Relaxed structures: amorphous Si35Ta35La30 oxide

A learned potential made each cell by melting and quenching, and set its density. DFT then relaxed only the atoms.

A cell of the glass (La8O55Si9Ta10), relaxed in r2SCAN:
82
Lattice="10.6342 0 0 0 10.6342 0 0 0 10.6342" pbc="T T T"
O 8.682 2.326 0.177
O 0.838 9.547 0.285
O 9.531 4.73 0.535
La 0.02 7.327 0.583
O 6.132 9.194 0.607
O 3.544 2.95 0.705
Si 7.749 9.256 0.714
O 6.773 4.368 0.886
O 8.289 7.742 0.915
O 3.521 9.431 1.082
Ta 5.464 2.863 1.476
Si 1.952 9.672 1.469
O 8.112 10.367 1.814
Ta 8.459 3.904 1.878
O 5.306 1.031 2.052
La 1.744 4.107 2.118
O 1.757 0.475 2.19
O 7.133 2.518 2.527
O 0.28 5.977 2.507
O 1.581 8.419 2.475
O 4.676 4.183 2.664
O 9.841 2.857 2.902
Ta 6.853 0.433 3.121
O 8.178 5.218 3.121
O 2.804 5.841 3.369
O 6.542 9.27 3.647
Si 1.859 1.049 3.73
O 2.254 2.573 3.68
O 5.318 6.654 3.682
Si 4.333 5.365 3.776
Ta 1.003 7.023 3.873
O 8.358 0.932 4.221
Si 9.634 1.923 4.225
O 0.301 0.938 4.365
La 7.527 6.993 4.446
O 10.151 8.009 4.442
O 5.588 0.898 4.615
La 4.39 8.978 4.629
O 2.613 10.596 4.645
O 4.392 4.686 5.241
O 0.796 5.724 5.315
O 2.25 7.845 5.268
O 9.476 2.796 5.576
La 0.717 9.651 5.998
Si 5.948 1.251 6.124
O 5.823 7.82 6.105
O 6.748 2.656 6.366
O 8.143 5.234 6.429
O 6.67 10.572 6.73
Ta 1.728 6.474 6.797
O 4.538 1.485 6.91
Ta 8.436 3.561 6.98
La 4.7 4.114 7.323
O 3.584 6.512 7.255
O 3.876 9.412 7.292
O 9.445 9.928 7.455
O 0.83 7.812 7.578
O 1.589 0.402 7.685
Ta 5.055 7.655 7.831
O 1.447 4.961 7.953
Ta 3.425 0.463 8.155
Ta 7.792 10.009 8.166
O 9.889 3.331 8.266
O 5.748 5.955 8.374
O 6.887 8.356 8.488
O 7.887 1.285 8.614
O 3.323 2.647 8.674
O 7.37 3.765 8.762
O 9.749 6.165 9.155
Ta 0.236 4.68 9.401
O 4.719 10.558 9.508
La 10.547 0.814 9.647
Si 7.492 2.423 9.735
O 4.413 8.013 9.667
La 7.469 6.022 9.888
O 2.414 0.793 10.001
O 8.523 9.83 10.015
Si 2.661 2.388 10.116
O 6.007 2.226 10.343
O 1.112 2.939 10.313
O 1.403 5.558 10.615
Si 4.668 9.327 10.569

A cell of the glass (La9O54Si9Ta9), relaxed in r2SCAN:
81
Lattice="10.6257 0 0 0 10.6257 0 0 0 10.6257" pbc="T T T"
O 8.962 9.883 0.128
La 0.781 0.606 0.22
O 5.523 9.571 0.18
O 5.657 4.188 0.339
O 2.341 5.381 0.334
O 2.946 10.206 0.346
O 8.33 4.348 0.455
La 10.569 5.116 0.648
O 10.549 7.732 0.558
Ta 7.264 3.009 1.139
Si 4.498 3.26 1.08
O 4.531 6.995 1.126
O 7.418 7.373 1.179
Ta 4.039 8.933 1.261
O 5.484 2.021 1.531
O 0.117 2.541 1.501
La 7.274 10.079 1.717
O 8.321 1.646 1.951
Ta 2.998 6.009 1.958
O 2.429 7.948 1.983
O 3.803 4.146 2.217
O 0.372 0.013 2.543
O 1.183 5.716 2.678
Si 7.72 7.134 2.73
O 4.605 9.745 2.795
O 7.093 3.935 2.897
O 8.837 5.919 3.045
Ta 10.21 1.677 3.115
La 0.283 8.043 3.085
O 8.385 8.523 3.201
O 6.405 6.669 3.574
Si 8.294 4.522 3.786
O 3.672 5.938 3.943
O 1.158 2.107 4.036
O 9.549 3.537 3.951
La 2.769 0.319 4.231
O 9.003 0.558 4.388
O 1.981 8.823 4.56
Ta 5.279 5.669 4.738
La 1.091 4.353 5.086
O 7.652 4.929 5.247
O 5.273 3.906 5.436
O 0.874 6.692 5.422
O 10.064 8.995 5.531
O 3.894 1.647 5.584
Si 8.951 10.167 5.645
O 5.033 6.808 6.149
O 7.509 9.472 6.068
Ta 1.212 8.329 6.247
Si 4.21 3.017 6.345
O 2.96 4.092 6.474
O 1.469 10.425 6.453
O 0.601 2.588 6.664
Si 7.979 4.688 6.857
O 9.273 0.452 7.017
O 9.536 5.21 6.961
O 7.975 3.077 7.225
O 2.915 8.052 7.174
Si 4.403 7.51 7.492
Ta 0.649 1.057 7.593
Si 6.962 9.34 7.607
O 5.423 8.782 7.729
O 6.986 5.446 7.799
O 4.642 2.742 7.893
O 0.136 7.494 7.883
O 6.789 0.267 8.125
Si 10.229 5.99 8.225
Ta 8.174 1.636 8.39
O 7.944 8.515 8.586
O 4.413 6.468 8.709
O 2.047 1.341 8.818
La 3.033 4.42 8.885
O 0.71 5.008 8.854
O 0.275 9.791 8.988
O 9.906 1.727 9.085
La 4.435 0.83 9.403
O 9.205 6.384 9.442
Ta 9.701 8.509 9.68
O 7.248 2.023 9.977
La 6.603 6.202 9.959
O 3.489 2.685 10.587

A cell of the glass (La7O53Si10Ta9), relaxed in r2SCAN:
79
Lattice="10.488 0 0 0 10.488 0 0 0 10.488" pbc="T T T"
O 5.418 0.512 0.191
O 0.6 9.108 0.318
O 0.22 2.906 0.413
La 5.786 4.13 0.52
Ta 8.897 5.84 0.458
O 9.199 0.708 0.741
Ta 9.118 9.34 0.831
Ta 8.947 2.553 1.031
Ta 2.07 2.694 1.108
O 2.701 6.813 1.148
O 8.421 7.509 1.051
O 8.009 4.395 1.361
O 5.272 6.099 1.467
Si 6.262 0.563 1.573
O 1.835 0.967 1.728
O 7.202 9.735 1.697
O 7.063 1.951 1.771
O 4.085 2.785 1.854
O 10.218 5.535 1.979
Si 3.998 6.681 2.225
La 1.937 9.346 2.377
O 1.679 3.777 2.552
O 9.954 9.302 2.62
O 5.157 0.564 2.828
O 4.147 8.196 2.849
O 9.48 2.914 2.866
Si 4.502 2.079 3.266
Ta 0.148 4.523 3.52
O 3.639 5.691 3.459
La 6.194 8.824 3.989
O 3.139 1.766 4.118
O 5.591 2.877 4.102
O 8.238 0.231 4.367
O 1.28 5.763 4.49
La 7.761 2.639 4.593
O 9.004 4.978 4.593
O 8.887 7.874 4.591
Ta 9.649 9.563 4.682
O 1.095 9.748 4.686
O 0.739 3.032 4.834
Si 2.868 5.637 4.889
O 6.567 6.882 5.126
Si 2.256 2.666 5.184
O 3.071 4.09 5.518
Ta 8.353 6.374 5.801
O 5.112 10.002 5.843
O 3.463 6.689 5.935
La 2.577 9.875 6.502
O 2.411 1.811 6.555
O 9.45 9.593 6.642
O 7.362 5.039 6.768
O 7.607 2.318 6.872
O 9.945 6.303 6.97
La 5.417 6.501 7.316
O 7.759 7.722 7.28
Si 5.51 9.934 7.426
O 7.064 10.175 7.748
Si 8.35 9.15 7.798
O 4.863 8.576 7.978
La 3.345 3.327 8.116
O 9.573 3.982 8.066
O 1.607 5.073 8.103
Si 10.478 5.303 8.124
O 4.511 0.547 8.237
Ta 7.632 3.6 8.153
O 1.458 10.241 8.379
O 5.67 3.783 8.539
O 1.913 7.75 9
O 4.001 5.886 9.141
O 8.831 9.15 9.359
O 7.677 5.471 9.551
Si 1.677 9.237 9.578
O 10.446 5.909 9.709
Si 4.047 0.466 9.831
Ta 2.354 6.064 9.846
O 7.901 2.752 9.864
O 3.194 1.827 9.973
O 3.117 9.694 10.324
O 2.571 4.211 10.4

A cell of the glass (La8O55Si9Ta10), relaxed in r2SCAN:
82
Lattice="10.6342 0 0 0 10.6342 0 0 0 10.6342" pbc="T T T"
O 1.875 5.601 0.08
O 3.266 7.885 0.127
La 9.831 0.248 0.237
O 8.821 8.657 0.152
Si 8.028 4.125 0.3
Si 3.434 6.27 0.275
Si 1.598 4.003 0.432
O 3.059 3.225 0.55
Si 7.286 8.335 0.495
O 1.515 0.787 0.614
O 6.415 9.733 0.705
O 5.911 1.799 0.773
Ta 2.221 9.502 0.787
Si 6.561 0.521 1.544
O 3.981 5.703 1.674
O 0.771 3.772 1.803
O 7.103 7.428 1.787
O 8.107 0.766 1.9
O 7.659 4.15 1.886
O 0.898 9.249 2.112
O 3.557 9.402 2.319
La 4.79 3.768 2.433
O 5.707 0.304 2.935
O 2.83 2.741 3.265
O 9.005 6.337 3.372
Si 4.728 9.687 3.375
Ta 1.036 2.947 3.54
Ta 7.575 7.699 3.623
O 8.612 9.18 3.599
O 9.583 3.304 3.724
O 0.445 1.147 3.761
Ta 8.246 4.675 3.802
O 5.643 8.433 3.859
O 6.556 5.68 3.962
La 8.718 1.012 4.278
La 1.23 9.195 4.318
O 7.106 3.012 4.676
O 3.853 10.177 4.662
O 2.39 7.181 4.772
O 4.628 4.115 4.929
O 1.197 4.4 4.853
La 4.693 6.531 5.51
O 10.549 7.384 5.548
O 7.559 7.524 5.621
O 8.732 5.027 5.737
O 2.353 1.156 5.873
Ta 1.36 5.962 5.888
Si 3.808 0.43 6.032
Ta 5.834 3.238 6.033
O 4.979 1.556 6.071
O 8.466 10.532 6.232
Ta 8.967 6.779 6.584
O 0.399 10.27 6.63
O 0.059 2.293 6.67
Si 1.101 1.11 6.916
O 2.826 5.781 6.913
O 5.708 4.853 7.175
O 3.873 10.041 7.228
Si 9.491 10.056 7.356
O 0.033 5.779 7.512
O 5.407 7.383 7.604
O 7.07 2.783 7.673
O 9.383 8.451 7.75
La 9.514 3.579 8.117
O 8.036 6.102 8.174
O 1.824 1.148 8.371
O 9.564 0.373 8.656
Ta 6.057 5.996 8.706
O 6.603 0.423 9.038
La 4.996 9.293 9.005
O 4.449 2.259 9.104
Ta 6.356 2.155 9.377
O 4.389 5.83 9.665
La 10.287 7.083 9.716
O 1.027 3.148 9.805
Ta 2.718 1.71 9.917
O 6.549 7.567 9.914
O 6.652 4.456 10.047
O 0.933 8.995 10.129
O 8.272 2.613 10.224
O 3.573 0.008 10.347
O 9.287 5.012 10.441

A cell of the glass (La9O54Si9Ta9), relaxed in r2SCAN:
81
Lattice="10.6257 0 0 0 10.6257 0 0 0 10.6257" pbc="T T T"
O 6.911 2.396 0.032
La 2.401 7.078 0.196
O 6.925 4.959 0.346
La 9.336 5.322 0.513
La 0.157 1.732 0.76
Ta 6.138 6.747 0.808
O 4.732 3.49 0.933
O 7.203 10.347 0.867
O 2.465 1.202 0.956
O 2.709 9.204 1.067
Si 5.703 10.038 1.33
O 5.444 8.454 1.616
O 9.473 3.337 1.832
O 7.966 7.215 1.813
O 0.581 6.003 1.87
O 10.221 10.474 2.109
O 1.785 3.465 2.219
O 5.638 5.82 2.478
O 3.051 6.479 2.499
O 5.062 0.136 2.62
La 3.853 2.303 2.609
Ta 1.535 5.06 3.148
O 8.7 5.294 3.168
Si 4.307 5.825 3.334
Si 8.385 6.881 3.333
Si 9.269 3.781 3.376
La 3.714 9.033 3.606
Ta 10.06 9.824 3.784
O 3.609 4.458 3.884
O 9.672 7.767 3.85
O 0.084 4.108 4.133
O 2.977 0.601 4.403
O 8.533 2.807 4.368
O 7.31 6.935 4.535
O 1.239 9.11 4.512
O 8.396 10.099 4.46
O 4.457 6.81 4.627
O 0.15 0.747 4.823
O 1.632 6.012 4.892
O 5.659 8.952 5.354
Ta 1.747 0.093 5.69
O 6.065 2.262 5.667
Ta 6.053 7.203 5.934
La 6.892 0.238 6.08
La 9.835 2.82 6.246
La 0.152 7.162 6.164
O 5.699 5.209 6.357
La 3.296 5.291 6.464
O 3.141 9.532 6.486
O 1.651 1.678 6.922
O 3.916 3.07 6.95
O 0.552 9.536 7.016
O 9.219 0.697 7.219
Ta 6.179 3.4 7.16
O 7.967 3.76 7.22
O 0.236 4.864 7.25
O 7.49 7.532 7.216
O 4.587 7.438 7.316
O 2.094 7.192 7.411
Si 3.247 8.335 7.583
Si 2.808 2.401 7.898
O 6.504 1.572 8.164
Ta 10.14 10.257 8.432
O 2.12 3.739 8.613
O 6.976 9.706 8.579
Si 7.685 8.26 8.66
O 9.322 8.549 8.745
Si 0.651 4.497 8.786
O 3.308 1.278 8.908
O 5.537 3.935 8.975
O 3.127 8.884 9.098
O 0.983 0.038 9.605
O 10.301 3.509 9.627
O 0.691 5.852 9.68
Ta 7.127 0.744 9.791
O 9.009 0.683 9.8
O 7.251 7.378 9.914
Ta 2.955 10.545 10.313
Si 5.923 3.709 10.523
O 4.583 6.474 10.527
O 4.944 10.616 10.585

A cell of the glass (La7O53Si10Ta9), relaxed in r2SCAN:
79
Lattice="10.488 0 0 0 10.488 0 0 0 10.488" pbc="T T T"
O 0.861 10.362 0.047
O 8.969 10.382 0.048
La 9.439 2.374 0.091
O 8.242 4.616 0.102
O 3.214 8.838 0.109
O 3.153 5.923 0.441
Ta 4.324 7.28 0.378
O 1.089 3.489 0.704
O 6.003 6.262 0.785
Ta 7.547 9.203 0.769
O 3.557 1.021 0.895
Ta 4.93 2.416 1.111
Si 7.118 5.108 1.15
La 10.318 5.928 1.167
O 5.673 8.974 1.404
O 8.472 7.833 1.528
O 6.089 3.932 1.647
O 3.47 3.449 2.069
Si 1.829 3.526 2.17
O 9.309 2.815 2.286
O 7.795 10.37 2.379
O 7.901 5.573 2.515
O 4.046 7.534 2.539
O 5.57 1.544 2.688
O 1.42 4.978 2.783
Si 5.253 8.57 2.955
O 1.222 2.378 3.179
La 4.807 5.366 3.249
O 10.206 7.006 3.229
Si 10.117 2.337 3.596
O 6.351 7.565 3.626
Ta 8.394 7.144 3.674
O 4.943 9.841 3.907
Si 8.301 10.455 3.887
O 9.65 0.848 4.051
Si 5.575 0.864 4.144
O 8.534 8.96 4.528
O 7.081 0.642 4.754
O 9.936 3.316 4.946
O 3.402 4.556 4.904
La 0.944 5.782 4.957
O 4.831 1.908 5.134
O 6.058 4.559 5.157
O 8.695 6.131 5.165
O 1.547 8.015 5.171
Ta 4.645 3.656 6.006
O 2.945 10.315 5.983
O 0.745 1.623 6.435
Si 10.449 3.048 6.536
O 4.09 7.634 6.468
Ta 2.458 8.557 6.622
O 0.976 4.274 6.824
La 7.832 4.899 6.997
O 3.361 2.674 7.189
O 6.468 6.81 7.197
Ta 2.325 1.094 7.279
La 7.865 8.895 7.296
O 4.305 5.168 7.423
O 6.066 3.147 7.503
Si 4.91 6.673 7.518
O 9.264 3.076 7.623
O 9.283 6.812 7.739
O 1.475 7.212 7.711
O 6.75 0.447 7.866
O 9.784 9.827 8.143
O 2.009 9.773 8.196
Si 0.144 6.888 8.597
O 4.09 0.571 8.652
Ta 5.687 1.668 8.65
La 2.46 4.2 9.045
O 4.615 7.242 8.999
O 1.783 1.745 9.057
O 0.472 5.54 9.434
O 7.215 8.648 9.543
Si 10.17 9.62 9.67
O 4.454 3.082 9.857
O 10.438 7.988 9.87
Ta 2.692 0.06 10.049
O 6.437 1.608 10.43
